Relaxed surfaces of Zr6N7 (R-3)

Miller indices refer to the conventional cell with roughly a = 8.5 Å, c = 7.9 Å. A slab's termination, or an adsorbate's site, needn't be the most stable one. Unless it was free, the lattice is the bulk crystal's, which may come from another functional.

A (3-2-12) slab (35 N and 30 Zr atoms), relaxed in r2SCAN:
65
Lattice="7.2026 0 0 -1.4567 10.0957 0 0 0 24.3443" pbc="T T F"
N 0.017 0.022 7.42
Zr 2.187 6.385 7.615
N -0.02 7.203 7.615
N 2.875 8.673 7.632
Zr 5.069 0.807 7.73
N 2.849 1.268 7.703
Zr 0.811 2.184 7.722
N 5.937 2.803 7.654
N 1.25 4.415 7.681
Zr 6.362 5.024 7.709
N 4.336 5.983 7.67
Zr 5.036 8.039 7.789
Zr 0.697 9.355 7.752
N 2.161 6.498 9.673
N 4.967 0.763 9.825
N 0.744 2.273 9.809
N 0.783 9.321 9.831
Zr 2.847 1.493 9.927
Zr 5.707 2.907 9.854
N 6.452 5.054 9.851
Zr -0.037 7.208 9.949
N 5.019 7.864 9.893
Zr 2.936 8.644 9.948
N 3.574 3.592 10.024
Zr 1.487 4.367 9.967
Zr 4.258 5.706 9.981
N 5.787 2.887 12.096
Zr 0.704 9.349 12.065
Zr 5.075 0.797 12.15
N 2.873 1.439 12.172
Zr 0.671 2.081 12.194
N 1.424 4.228 12.173
Zr -0.672 5.004 12.186
N 4.378 5.726 12.16
N -0.089 7.248 12.184
Zr 4.961 7.97 12.158
N 2.865 8.747 12.172
N 5.704 10.087 12.248
Zr 3.586 3.626 12.279
N 0.715 9.382 14.32
Zr 2.899 1.385 14.417
Zr 1.353 4.33 14.396
Zr 4.326 5.767 14.395
Zr 0.031 7.268 14.364
Zr 2.802 8.607 14.377
N 5.002 0.606 14.535
N 0.779 2.116 14.519
N 3.506 3.653 14.513
N -0.73 5.11 14.451
N 5.04 7.921 14.494
Zr -1.418 10.068 14.49
N 2.129 6.476 14.671
Zr 4.935 0.695 16.622
N 2.897 1.611 16.642
Zr 0.677 2.071 16.614
Zr 3.592 3.62 16.592
Zr 6.456 4.935 16.555
Zr 5.13 7.95 16.636
N 7.011 0.076 16.691
N 1.414 4.301 16.712
N 4.309 5.772 16.729
Zr 2.102 6.589 16.729
N -0.047 6.991 16.675
N 3.039 8.559 16.664
N 5.729 2.856 16.925

A (02-21) slab (28 N and 24 Zr atoms), relaxed in r2SCAN:
52
Lattice="7.2026 0 0 -2.1446 6.8759 0 0 0 27.9083" pbc="T T F"
N 1.248 1.71 7.648
Zr -0.993 6.539 7.886
N -0.84 4.324 8.103
Zr 6.506 2.158 8.325
N 4.242 6.587 8.301
Zr 4.322 4.377 8.912
N 4.387 2.135 8.982
Zr 2.202 2.176 9.435
Zr 2.372 6.759 9.361
N 2.212 4.491 9.494
N 0.141 6.793 9.669
Zr 0.101 4.612 10.09
N 0.006 2.405 10.273
N 5.031 4.529 10.849
Zr 5.027 2.293 11.198
N 4.963 0.055 11.382
N 2.847 2.368 11.655
Zr 2.908 4.669 11.679
Zr 2.822 0.195 12.151
N 0.714 4.765 12.261
Zr 0.809 2.468 12.525
N 0.731 0.252 12.846
Zr -1.463 4.826 12.932
N 5.876 2.604 13.222
Zr 5.765 0.381 13.446
N 3.64 4.999 13.744
N 3.563 0.299 14.164
Zr 1.437 4.918 14.462
N 1.327 2.695 14.686
Zr 1.463 0.472 14.977
N -0.731 5.046 15.062
Zr -0.809 2.83 15.383
N 6.489 0.533 15.647
Zr 4.381 5.103 15.757
Zr 4.295 0.629 16.23
N 4.356 2.931 16.253
N 2.24 5.244 16.527
Zr 2.176 3.006 16.71
N 2.171 0.77 17.059
N -0.006 2.893 17.636
Zr -0.101 0.686 17.818
N 4.917 5.381 18.239
N 4.99 0.808 18.414
Zr 5 3.122 18.473
Zr 2.686 5.416 18.547
N 2.816 3.163 18.926
Zr 2.88 0.921 18.997
Zr 0.696 3.141 19.583
N 0.816 5.587 19.608
N 0.84 0.975 19.805
Zr -1.151 5.635 20.022
N 5.955 3.588 20.26
